Relaxed crystal structures

SrPtAs (P63/mmc), relaxed in r2SCAN:
{"group": "P6_3/mmc", "cell": {"a": 4.264, "c": 9.022}, "sites": [["Sr", "2a", 0, 0, 0], ["Pt", "2c", "1/3", "2/3", 0.25], ["As", "2d", "1/3", "2/3", 0.75]]}

SrIrAs (I41md), relaxed in r2SCAN:
{"group": "I4_1md", "cell": {"a": 4.396, "c": 14.077}, "sites": [["Sr", "4a", 0, 0, 0], ["Ir", "4a", 0, 0, 0.4117], ["As", "4a", 0, 0, 0.5827]]}

Sr2AsI (R-3m), relaxed in r2SCAN:
{"group": "R-3m", "cell": {"a": 4.615, "c": 23.544}, "sites": [["Sr", "6c", 0, 0, 0.2673], ["As", "3a", 0, 0, 0], ["I", "3b", 0, 0, 0.5]]}

SrHfAs2 (R-3m), relaxed in r2SCAN:
{"group": "R-3m", "cell": {"a": 4.019, "c": 21.134}, "sites": [["Sr", "3a", 0, 0, 0], ["Hf", "3b", 0, 0, 0.5], ["As", "6c", 0, 0, 0.2368]]}

SrZrAs2 (R-3m), relaxed in r2SCAN:
{"group": "R-3m", "cell": {"a": 4.042, "c": 21.203}, "sites": [["Sr", "3a", 0, 0, 0], ["Zr", "3b", 0, 0, 0.5], ["As", "6c", 0, 0, 0.2376]]}

SrZr2As3 (P-3m1), relaxed in r2SCAN:
{"group": "P-3m1", "cell": {"a": 3.966, "c": 10.235}, "sites": [["Sr", "1a", 0, 0, 0], ["As", "2d", "1/3", "2/3", 0.1997], ["Zr", "2d", "1/3", "2/3", 0.6509], ["As", "1b", 0, 0, 0.5]]}

SrZr2As3 (P-3m1), relaxed in SCAN:
{"group": "P-3m1", "cell": {"a": 3.954, "c": 10.224}, "sites": [["Sr", "1a", 0, 0, 0], ["As", "2d", "1/3", "2/3", 0.199], ["Zr", "2d", "1/3", "2/3", 0.6505], ["As", "1b", 0, 0, 0.5]]}

SrScZrAs3 (P21/m), relaxed in SCAN:
{"group": "P2_1/m", "cell": {"a": 6.912, "b": 3.98, "c": 10.191, "beta": 90.04}, "sites": [["Sr", "2e", 0.251, 0.25, 0.0007], ["As", "2e", 0.5852, 0.25, 0.2002], ["Zr", "2e", 0.9138, 0.25, 0.3433], ["As", "2e", 0.2493, 0.25, 0.4997], ["Sc", "2e", 0.5817, 0.25, 0.6566], ["As", "2e", 0.9183, 0.25, 0.8002]]}

SrScZrAs3 (P21/m), relaxed in r2SCAN:
{"group": "P2_1/m", "cell": {"a": 6.924, "b": 3.989, "c": 10.216, "beta": 90.05}, "sites": [["Sr", "2e", 0.2509, 0.25, 0.0007], ["As", "2e", 0.585, 0.25, 0.2008], ["Zr", "2e", 0.9134, 0.25, 0.3432], ["As", "2e", 0.2487, 0.25, 0.4998], ["Sc", "2e", 0.5817, 0.25, 0.6563], ["As", "2e", 0.9184, 0.25, 0.7994]]}
